Relaxed structures: C2/c Ba2ZnO3(001) on Fm-3m BaO(100)

2 cells of Ba2ZnO3(001) on 4 of BaO(100), with [100] along [001]; the film is strained by −2.6% and −4.9% in the plane and +3.3% along its normal. The learned potential PET-MAD placed the film on the substrate, for up to three pairs of terminations. DFT then relaxed up to 6 Å on each side of the interface, with the rest of the substrate held and the rest of the film rigid, and the same atoms of each slab alone.

The interface (52 Ba, 64 O and 12 Zn atoms), relaxed in r2SCAN+rVV10:
128
Lattice="3.9007 3.9007 0 -7.8013 7.8013 0 0 0 51.2" pbc="T T F"
Ba -0.001 3.9 6.859
Ba 3.9 3.899 6.859
Ba -3.901 7.8 6.859
Ba -0.001 7.8 6.859
O -1.955 5.843 6.997
O 1.946 5.843 6.997
O -5.856 9.743 6.997
O -1.955 9.743 6.997
O -0.007 3.905 9.53
O 3.893 3.905 9.53
O -3.908 7.806 9.53
O -0.007 7.806 9.53
Ba -1.947 1.954 9.589
Ba 1.953 1.954 9.589
Ba -5.848 5.855 9.589
Ba -1.947 5.855 9.589
Ba 0 0 12.369
O -1.95 1.95 12.369
O 1.95 1.95 12.369
Ba -3.901 3.901 12.369
Ba 0 3.901 12.369
O -5.851 5.851 12.369
O -1.95 5.851 12.369
Ba -3.901 7.801 12.369
O 0 0 15.127
Ba -1.95 1.95 15.127
Ba 1.95 1.95 15.127
O -3.901 3.901 15.127
O 0 3.901 15.127
Ba -5.851 5.851 15.127
Ba -1.95 5.851 15.127
O -3.901 7.801 15.127
Ba 0 0 17.885
O -1.95 1.95 17.885
O 1.95 1.95 17.885
Ba -3.901 3.901 17.885
Ba 0 3.901 17.885
O -5.851 5.851 17.885
O -1.95 5.851 17.885
Ba -3.901 7.801 17.885
Ba 1.91 1.992 20.536
O -0.02 0.031 20.645
Ba -5.771 5.777 20.594
O -0.063 3.935 20.721
O -3.859 7.774 20.696
O 0.033 7.756 20.684
Ba -1.935 5.821 20.79
Ba 1.895 5.887 20.77
O -5.804 9.796 23.047
O -5.845 5.925 23.131
Ba -7.719 7.735 23.171
Ba -3.992 7.921 23.283
Ba 0.114 3.752 23.623
O 2.049 5.684 23.713
O -2.137 6.005 23.943
Ba -0.116 7.904 23.852
O 0.693 2.968 26.069
O -1.072 8.667 26.127
Ba 2.648 5.086 26.305
Ba -2.945 6.801 26.468
O -4.527 8.718 27.199
O -2.556 2.906 27.435
Zn 1.749 2.107 27.475
Ba -2.509 10.282 27.523
Ba -0.533 4.433 27.733
Zn -0.175 7.96 27.677
O 0.626 1.034 28.68
O 1.802 3.726 28.733
O -4.064 5.71 28.794
O -1.38 6.884 28.757
Zn 3.424 3.829 29.817
Zn -2.44 5.758 29.906
Ba -4.743 8.084 29.961
Ba 1.132 6.121 30.078
O -3.179 10.143 30.24
O -1.218 4.282 30.323
Ba 0.725 2.665 31.033
Ba -1.278 8.548 31.045
O 2.721 4.64 31.543
O -3.13 6.59 31.543
O 0.249 6.876 32.442
O -5.602 8.826 32.442
Ba -1.616 4.91 32.94
Ba -3.566 10.761 32.94
O 0.307 3.321 33.701
O -1.643 9.172 33.701
Ba 1.854 5.399 33.978
Ba -3.997 7.349 33.978
Zn 1.493 1.847 34.105
Zn -0.457 7.698 34.105
O 0.411 0.703 35.222
O -2.743 3.872 35.231
O -1.539 6.554 35.222
O -4.694 9.723 35.231
Zn 3.171 3.534 36.354
Zn -2.68 5.485 36.354
Ba -0.379 3.174 36.477
Ba -2.329 9.025 36.477
O 1.674 4.689 36.754
O -4.177 6.639 36.754
Ba 0.11 6.638 37.516
Ba -5.741 8.589 37.516
O -1.811 4.816 38.011
O -3.761 10.667 38.011
O 0.368 2.287 38.917
O -1.582 8.138 38.917
Ba 2.338 4.325 39.421
Ba -3.513 6.275 39.421
O 0.733 6.255 40.171
O -5.118 8.206 40.171
Ba -1.094 3.911 40.421
Ba -3.044 9.762 40.421
Zn 1.199 1.605 40.598
Zn -0.751 7.456 40.598
O 1.286 3.216 41.703
O -4.565 5.166 41.703
O 0.066 0.576 41.77
O -1.884 6.427 41.77
Ba 0.605 5.554 42.829
Ba -5.246 7.504 42.829
Zn 2.927 3.265 42.905
Zn -2.924 5.215 42.905
O -1.735 3.693 43.098
O -3.686 9.544 43.098
Ba 0.034 2.25 44.032
Ba -1.917 8.101 44.032
O 2.158 4.293 44.331
O -3.693 6.243 44.331

The strained slab of C2/c Ba2ZnO3(001) alone (24 Ba, 36 O and 12 Zn atoms), relaxed in r2SCAN+rVV10:
72
Lattice="3.9007 3.9007 0 -7.8013 7.8013 0 0 0 32" pbc="T T F"
O 0.719 2.87 6.908
O -1.231 8.721 6.908
Ba 2.771 4.976 7.212
Ba -3.079 6.926 7.212
O -2.572 2.845 8.137
O -4.522 8.697 8.138
Zn 1.757 2.092 8.324
Zn -0.194 7.943 8.325
Ba -0.55 4.418 8.409
Ba -2.5 10.269 8.409
O 0.546 1.056 9.471
O 1.812 3.74 9.522
O -4.039 5.69 9.522
O -1.404 6.907 9.471
Zn 3.42 3.816 10.638
Zn -2.432 5.767 10.638
Ba 1.116 6.123 10.799
Ba -4.735 8.074 10.8
O -1.218 4.29 11.059
O -3.168 10.141 11.059
Ba 0.701 2.677 11.805
Ba -1.25 8.528 11.805
O 2.719 4.639 12.314
O -3.132 6.589 12.314
O 0.248 6.875 13.213
O -5.603 8.825 13.213
Ba -1.618 4.909 13.711
Ba -3.568 10.76 13.711
O 0.305 3.32 14.473
O -1.645 9.171 14.473
Ba 1.852 5.398 14.749
Ba -3.999 7.348 14.749
Zn 1.491 1.846 14.877
Zn -0.459 7.697 14.877
O 0.409 0.702 15.994
O -2.745 3.871 16.003
O -1.541 6.553 15.994
O -4.695 9.722 16.003
Zn 3.169 3.533 17.125
Zn -2.682 5.484 17.125
Ba -0.38 3.173 17.249
Ba -2.331 9.024 17.249
O 1.672 4.688 17.526
O -4.179 6.638 17.526
Ba 0.108 6.637 18.288
Ba -5.743 8.588 18.288
O -1.812 4.815 18.782
O -3.763 10.666 18.782
O 0.366 2.286 19.689
O -1.584 8.137 19.689
Ba 2.336 4.324 20.193
Ba -3.515 6.274 20.193
O 0.731 6.254 20.942
O -5.12 8.204 20.942
Ba -1.096 3.91 21.192
Ba -3.046 9.761 21.192
Zn 1.198 1.604 21.369
Zn -0.753 7.455 21.369
O 0.064 0.575 22.541
O 1.285 3.215 22.474
O -4.566 5.165 22.474
O -1.886 6.426 22.541
Ba 0.603 5.553 23.601
Ba -5.248 7.503 23.601
Zn 2.925 3.264 23.677
Zn -2.926 5.214 23.677
O -1.737 3.692 23.869
O -3.688 9.543 23.869
Ba 0.032 2.249 24.803
Ba -1.919 8.1 24.803
O 2.157 4.292 25.103
O -3.694 6.242 25.103
